Relaxed structures: amorphous Ge33As12Se55

A learned potential made each cell by melting and quenching, and set its density. DFT then relaxed only the atoms.

A cell of the glass (As10Ge27Se45), relaxed in r2SCAN-D3:
82
Lattice="13.3781 0 0 0 13.3781 0 0 0 13.3781" pbc="T T T"
Se 9.645 2.14 0.095
Ge 8.035 5.582 0.247
Se 5.237 11.88 0.155
As 7.052 0.107 0.318
Se 1.88 7.608 0.341
As 5.89 6.837 0.602
Ge 1.14 4.232 0.765
As 5.815 2.229 0.855
Se 0.1 2.038 1.138
Se 9.294 7.418 1.175
Ge 7.979 3.323 1.311
Se 12.498 5.542 1.382
Se 2.04 12.542 1.642
Ge 3.374 6.687 1.889
As 7.272 8.332 2.088
Ge 8.343 11.767 2.22
Se 2.927 4.363 2.251
Ge 11.651 3.335 2.624
Se 4.218 9.743 2.59
Se 10.161 13.315 2.875
Ge 1.14 0.883 2.952
Se 0.321 9.652 3.295
Ge 2.331 10.894 3.312
As 6.514 13.155 3.575
Se 8.55 3.387 3.655
Ge 13.029 6.187 3.749
Se 7.18 6.921 4.072
Ge 3.92 7.747 4.087
Ge 8.54 1.035 4.168
Se 10.799 7.063 4.272
Se 2.784 1.79 4.413
As 1.276 7.84 4.541
Se 12.963 0.107 4.577
Se 13.059 4.009 4.629
Se 9.004 10.462 4.837
Ge 6.993 11.686 5.482
Ge 7.672 8.647 5.626
Se 2.827 11.485 5.586
Ge 1.661 0.148 5.747
Se 5.754 3.075 5.878
Se 5.696 9.83 6.196
Ge 7.575 4.755 6.412
Se 2.966 5.742 6.453
Ge 8.96 0.886 6.63
Ge 10.928 7.421 6.617
Se 12.167 9.414 7.021
Ge 1.311 3.958 7.06
Se 11.029 13.328 7.328
Ge 4.646 4.407 7.422
Se 8.741 7.732 7.518
Se 7.173 12.959 7.491
Se 8.987 2.955 7.786
Se 1.313 0.534 8.038
Ge 11.53 2.829 7.955
Se 0.437 6.016 8.082
Se 11.452 5.693 8.221
Se 6.338 5.613 8.443
As 3.607 1.005 8.656
Se 3.276 3.345 9.109
Ge 11.449 9.758 9.254
Se 5.123 10.433 9.817
Se 9.305 10.64 9.814
Se 12.793 11.693 9.854
Ge 10.522 13.007 9.875
Se 3.19 7.453 10.014
Ge 6.918 2.508 10.296
Se 11.469 2.741 10.44
Se 12.082 8.061 10.763
Se 3.332 0.426 10.974
Se 7.307 0.138 11.199
Ge 5.151 12.315 11.218
Ge 9.233 3.105 11.263
Ge 1.319 6.554 11.47
As 3.982 9.053 11.54
Se 9.161 5.492 11.585
Se 1.667 4.063 11.92
Se 6.205 8.185 12.066
Se 5.624 3.436 12.197
As 12.957 11.351 12.311
Ge 9.428 10.551 12.396
As 11.658 9.286 12.725
Se 10.998 12.499 13

A cell of the glass (As10Ge27Se45), relaxed in r2SCAN-D3:
82
Lattice="13.3781 0 0 0 13.3781 0 0 0 13.3781" pbc="T T T"
Se 8.634 6.359 0.273
Se 1.126 4.513 0.42
Ge 5.919 2.384 1.11
Se 1.852 11.486 1.331
As 10.045 1.086 1.417
Se 0.209 8.26 1.58
As 2.481 9.216 1.69
Ge 12.857 10.762 1.762
Se 12.178 2.068 1.935
Se 6.35 9.13 1.95
Ge 7.963 11.133 1.998
Se 5.003 4.53 2.075
Ge 8.539 7.788 2.12
Se 8.303 2.574 2.508
As 9.988 9.695 2.683
Se 11.38 6.107 3.433
Se 10.279 13.229 3.49
Ge 0.413 6.665 3.59
Se 6.623 12.365 3.597
Ge 8.121 0.749 4.137
Se 7.828 6.662 4.133
Se 3.943 1.338 4.167
Ge 4.696 3.599 4.19
Ge 6.089 8.247 4.219
Ge 2.732 9.268 4.191
Se 4.01 7.213 4.405
Ge 12.978 10.636 4.382
Se 0.295 2.459 4.815
Se 9.798 9.226 5.043
Se 1.197 12.406 5.053
Se 6.862 3.791 5.237
Se 0.661 8.601 5.303
Ge 3.702 11.365 5.332
Se 10.494 3.306 5.479
Ge 2.401 2.242 5.763
As 10.758 5.807 5.764
As 10.977 11.195 5.78
Se 3.246 4.456 5.887
Se 6.246 9.983 5.909
As 7.059 1.693 6.272
Ge 12.621 3.092 6.925
Se 12.749 5.659 7.004
Ge 9.155 2.448 7.32
Ge 1.335 12.482 7.472
Se 10.012 0.298 7.692
Se 3.206 10.965 7.827
Se 2.36 1.228 7.929
Ge 6.197 8.7 7.925
Se 11.44 10.257 7.946
Se 8.029 7.252 8.106
Se 4.221 7.385 8.346
Se 0.791 8.151 8.894
Ge 12.749 12.005 8.952
Se 5.23 3.926 9.117
Se 9.034 3.917 9.137
As 11.605 0.797 9.44
Se 6.434 10.388 9.566
Ge 2.817 9.213 9.737
Ge 11.462 4.138 9.906
Se 1.341 4.728 9.951
Se 6.499 0.548 10.073
Ge 5.321 6.043 10.138
As 7.663 6.856 10.441
Se 11.427 6.673 10.633
As 0.499 6.86 10.863
Ge 4.587 12.525 10.908
Ge 5.744 2.561 11.01
Se 0.207 11.178 10.975
Se 10.38 13.338 11.293
As 6.828 8.997 11.534
Se 0.447 1.242 11.81
Ge 2.607 4.338 11.931
Se 3.654 2.193 12.137
Se 8.854 10.029 12.15
Se 4.075 6.228 12.172
Se 10.755 3.693 12.407
Se 7.156 3.498 12.617
Ge 12.401 12.713 12.588
Se 5.435 11.735 13.013
Ge 7.853 12.208 13.014
Ge 12.878 2.855 13.193
Ge 11.145 6.089 13.23

A cell of the glass (As10Ge27Se45), relaxed in r2SCAN-D3:
82
Lattice="13.3781 0 0 0 13.3781 0 0 0 13.3781" pbc="T T T"
Se 6.987 4.462 0.18
As 3.184 10.268 0.288
Se 6.383 7.921 0.394
Ge 3.311 1.957 0.583
Ge 13.025 1.201 1.057
Se 8.813 10.856 1.138
Se 1.858 0.272 1.345
Se 12.685 9.296 1.322
Ge 6.547 10.148 1.296
Se 5.564 1.323 1.42
Se 3.203 4.015 1.78
Ge 5.538 3.764 1.917
Ge 11.063 4.083 1.872
Ge 1.55 8.523 1.947
Se 13.261 3.288 2.202
Se 11.596 13.219 2.203
Se 11.323 6.296 2.615
As 9.018 6.845 2.766
Se 9.39 2.892 3.068
As 5.504 10.273 3.56
Se 5.079 7.92 3.907
Se 1.648 9.998 3.94
Se 6.056 4.331 4.106
Ge 8.401 4.821 4.071
Se 1.472 6.338 4.089
Ge 12.046 1.279 4.441
Se 7.62 12.943 4.526
As 9.301 8.495 4.616
Ge 2.86 8.193 4.778
As 11.742 8.875 4.92
Ge 7.382 10.549 5.241
Se 1.17 1.731 5.312
Ge 12.929 6.757 5.55
Se 12.366 12.319 5.541
Se 12.062 4.619 5.882
Se 2.781 12.268 6.098
As 6.002 13.351 6.262
Se 8.541 4.942 6.439
Se 9.999 1.762 6.511
Ge 8.791 7.255 6.715
Ge 0.851 3.824 6.854
Ge 10.101 12.573 6.884
As 0.772 13.343 6.914
Ge 4.993 6.267 6.977
Se 3.072 8.09 7.207
As 11.256 9.65 7.281
Se 5.873 11.142 7.34
Se 6.118 2.834 7.583
Ge 0.642 7.47 7.662
Se 6.749 8.004 7.79
Ge 3.483 11.261 8.126
As 7.325 0.872 8.219
Se 0.073 9.748 8.192
Se 10.536 7.562 8.295
Ge 11.18 1.738 8.549
Se 13.37 2.54 8.795
Se 4.101 5.126 9.059
Se 11.042 12.873 9.19
Se 0.508 6.063 9.491
As 6.241 4.116 9.609
Se 5.625 0.035 9.811
Se 9.767 3.117 9.935
Ge 2.728 7.144 10.166
Ge 7.196 8.023 10.498
Se 4.907 9.032 10.47
Se 8.1 10.346 10.542
Ge 5.435 2.104 10.907
Se 11.647 10.421 11.489
Se 3.174 2.24 11.631
Se 1.812 10.531 11.758
Ge 10.496 2.352 12.031
Se 12.646 1.303 12.075
Ge 12.321 8.091 12.396
Ge 9.456 9.863 12.368
Se 2.879 6.481 12.507
Ge 4.319 8.338 12.647
Se 9.865 7.595 12.691
Ge 6.92 2.147 12.875
Se 8.907 0.86 13.003
Se 10.619 4.485 12.985
Ge 13.268 11.346 13.221
Se 5.206 11.598 13.293

A cell of the glass (As10Ge27Se45), relaxed in r2SCAN-D3:
82
Lattice="13.3781 0 0 0 13.3781 0 0 0 13.3781" pbc="T T T"
Se 5.252 0.227 0.067
Ge 0.513 11.961 0.114
Se 12.272 5.916 0.292
As 1.121 7.479 0.349
Se 3 9.583 0.353
Ge 7.385 1.18 0.497
Se 11.87 2.094 0.653
Ge 0.018 3.836 0.764
As 9.271 4.324 0.775
Se 6.593 9.435 1.014
Se 7.051 3.432 1.131
Se 8.411 6.568 1.123
Se 10.977 9.141 1.169
Se 8.617 13.261 2.066
Ge 4.575 10.516 2.19
Se 12.453 12.397 2.506
Se 2.725 12.953 2.671
Ge 11.955 6.042 2.834
Se 0.312 4.102 3.128
Se 9.984 4.389 3.122
Ge 11.73 10.158 3.14
Ge 11.669 2.392 3.176
As 5.137 6.452 3.622
Se 5.555 1.704 3.774
Se 1.529 7.544 3.877
Ge 3.775 8.604 3.869
Ge 7.368 0.28 4.083
Ge 0.921 12.646 4.102
Se 6.227 11.56 4.628
Ge 13.37 9.139 4.673
Se 9.967 10.094 4.685
Se 7.036 7.356 4.805
Ge 4.126 13.311 4.781
Se 9.111 0.846 5.541
Se 0.92 1.219 5.523
Se 4.311 5.351 5.623
Se 1.048 10.956 5.759
Se 11.044 6.267 5.891
Ge 11.374 8.714 6.143
Se 3.957 9.063 6.302
Se 11.497 3.134 6.525
As 13.126 4.892 6.568
Ge 5.464 7.185 6.584
Ge 5.38 11.161 7.046
As 0.638 0.148 7.68
Ge 8.083 0.388 7.731
Se 4.771 1.116 7.749
Se 7.47 9.989 7.665
Se 0.83 7.677 7.944
As 11.384 11.6 8.132
As 10.534 6.265 8.304
As 10.399 8.68 8.313
Ge 12.164 1.852 8.433
Se 8.029 2.874 8.383
Ge 5.197 3.46 8.497
Ge 2.622 1.301 8.741
Se 10.366 0.24 8.918
As 12.972 5.684 8.884
Se 5.795 6.748 8.878
Se 2.335 3.613 9.224
Ge 6.662 8.879 9.559
Ge 0.809 8.548 10.103
Se 1.443 10.812 10.165
Se 12.006 3.313 10.301
Ge 12.42 11.242 10.259
Ge 7.78 2.956 10.739
Se 5.021 10.16 10.699
Se 2.996 0.29 10.959
As 5.368 0.503 11.051
Ge 0.925 2.374 11.088
Se 5.409 3.049 11.095
Se 8.798 5.068 11.054
Se 8.42 8.551 11.139
Se 11.991 8.901 11.147
Se 1.77 6.905 11.492
Se 8.733 1.1 11.895
Se 12.03 12.739 12.004
Se 5.182 6.542 12.232
Ge 7.545 6.663 12.307
Ge 5.036 8.896 12.748
Se 1.982 3.664 12.95
Ge 13.023 9.491 13.316

A cell of the glass (As10Ge27Se45), relaxed in r2SCAN-D3:
82
Lattice="13.3781 0 0 0 13.3781 0 0 0 13.3781" pbc="T T T"
Se 10.171 7.224 0.252
Se 8.18 12.561 0.61
Se 12.454 0.963 0.664
Ge 3.871 8.018 0.841
Ge 6.801 1.056 0.904
Se 7.781 3.218 1.009
Se 2.447 2.933 1.1
Ge 1.931 10.548 1.407
Ge 13.049 5.806 1.487
As 11.942 8.038 1.707
Ge 0.773 1.633 2.205
Ge 1.886 4.979 2.207
Se 4.234 9.96 2.26
Se 3.925 6.158 2.352
Se 11.483 4.342 2.598
Ge 13.339 11.612 2.602
Se 5.752 0.462 2.933
Se 1.727 13.201 3.339
Se 9.91 11.37 3.43
As 5.428 2.679 3.745
Ge 13.099 3.16 3.839
Se 10.772 7.652 3.792
Se 9.442 1.687 4.05
Se 1.097 8.319 4.165
Ge 6.674 6.447 4.32
Se 1.564 4.483 4.483
Ge 3.539 8.746 4.529
Ge 11.171 9.837 4.755
As 0.187 10.442 4.835
Se 8.59 5.07 4.878
Ge 7.639 2.927 4.993
Ge 9.711 12.977 5.17
Se 3.625 11.068 5.533
Se 4.111 1.885 5.596
Se 7.31 8.282 5.94
Ge 12.482 2.132 6.033
Se 11.992 13.209 6.019
Se 4.67 5.566 6.127
Se 10.305 9.973 7.015
Ge 5.133 3.341 7.139
Se 0.154 5.841 7.239
Ge 8.799 11.862 7.217
As 2.014 7.363 7.292
Se 1.11 2.093 7.397
Se 7.369 2.634 7.36
Ge 5.919 7.227 7.416
Ge 3.061 10.586 7.717
Se 11.273 3.26 7.931
Se 6.644 11.655 7.908
Ge 11.656 7.405 7.989
Se 0.984 9.442 8.055
As 9.986 5.42 8.308
As 4.575 8.778 8.841
Se 9.845 13.172 8.911
Ge 0.165 3.881 8.98
Ge 0.508 13.347 9.002
Se 3.985 3.242 9.208
Se 6.794 5.929 9.211
Se 2.98 12.488 9.152
As 2.855 7.237 9.665
As 7.726 0.29 9.889
Ge 4.55 5.454 9.95
Se 12.202 8.097 10.258
Se 8.333 8.705 10.263
Se 10.036 4.928 10.604
Se 1.119 1.517 10.853
Ge 6.048 8.829 10.926
Ge 2.193 10.74 11.147
Se 9.099 1.743 11.357
Se 13.103 11.367 11.383
Se 9.3 10.253 11.742
Ge 7.673 11.976 11.722
Ge 11.472 6.459 11.76
Se 5.513 10.872 11.923
As 7.264 3.12 11.992
Se 5.495 1.435 12.328
Se 4.626 5.24 12.324
Ge 0.508 13.292 12.471
Se 13.292 5.191 12.588
As 5.793 7.269 12.861
Se 2.66 12.374 13.166
Se 1.751 8.523 13.335

A cell of the glass (As10Ge27Se45), relaxed in r2SCAN-D3:
82
Lattice="13.3781 0 0 0 13.3781 0 0 0 13.3781" pbc="T T T"
Ge 2.006 4.116 0.097
Se 0.745 6.073 0.362
Se 8.432 9.318 0.646
Ge 10.291 7.824 0.85
Se 10.849 12.27 0.956
Se 4.283 11.199 1.248
Se 11.429 2.811 1.439
As 4.255 0.301 1.488
Se 5.489 5.77 1.544
Se 9.148 5.887 1.609
As 6.417 12.553 1.684
Ge 10.112 0.926 2.008
Se 7.813 1.769 2.118
Se 3.04 3.432 2.085
Se 11.758 9.045 2.179
Se 2.508 8.263 2.417
Ge 5.249 8.036 2.508
Ge 9.767 10.543 2.647
Se 0.922 12.032 2.741
Ge 10.671 4.604 2.904
Ge 2.722 10.575 3.134
Ge 0.974 2.901 3.37
Se 12.446 5.935 3.698
Se 4.243 0.363 3.852
Ge 1.836 0.558 3.995
Se 10.329 0.304 4.301
Ge 8.55 1.859 4.422
Se 9.327 4.073 4.842
Se 5.2 6.784 4.769
Se 7.134 10.041 4.764
Ge 2.897 7.737 4.877
Ge 8.931 8.237 4.988
Se 2.358 3.546 5.426
As 3.516 10.219 5.44
Se 10.417 10.106 5.848
Se 6.927 1.265 6.016
Ge 12.84 5.358 6.005
As 12.083 2.979 6.099
Se 13.302 8.533 6.39
Se 13.306 12.156 6.42
As 1.896 0.109 6.465
As 8.381 11.194 6.456
Ge 1.403 10.306 6.727
Ge 5.558 8.425 6.769
Ge 1.497 6.696 6.909
As 1.005 2.373 6.974
Se 7.944 7.588 7.305
Se 11.12 6.246 7.528
Se 10.307 0.183 7.824
Ge 8.288 1.442 7.992
Ge 10.899 3.987 8.029
Se 4.174 2.842 8.362
Se 4.579 6.71 8.412
Se 8.563 3.704 8.514
As 8.485 9.613 8.453
Se 2.487 10.353 8.862
As 1.938 3.455 9.035
Se 11.971 9.948 9.477
Se 6.853 0.405 9.583
Se 6.346 10.01 9.58
Ge 11.459 1.077 9.757
Se 1.082 6.969 9.94
Se 0.116 13.218 9.887
Se 12.02 3.412 10.037
Ge 0.777 9.289 10.118
Ge 5.589 7.834 10.168
As 5.05 2.29 10.519
Ge 1.55 1.584 10.653
Se 3.609 0.5 11.18
Se 7.069 6.265 11.267
Ge 12.929 5.859 11.574
Se 10.241 0.59 11.715
Se 3.65 4.485 11.725
Ge 7.848 1.339 11.801
Ge 11.809 10.004 11.906
Se 11.042 7.572 11.953
Se 4.202 8.262 12.09
Se 0.8 9.98 12.384
Ge 9.454 11.208 12.423
Se 0.591 2.347 12.674
Ge 5.175 6.205 12.68
Se 6.933 12.467 12.719
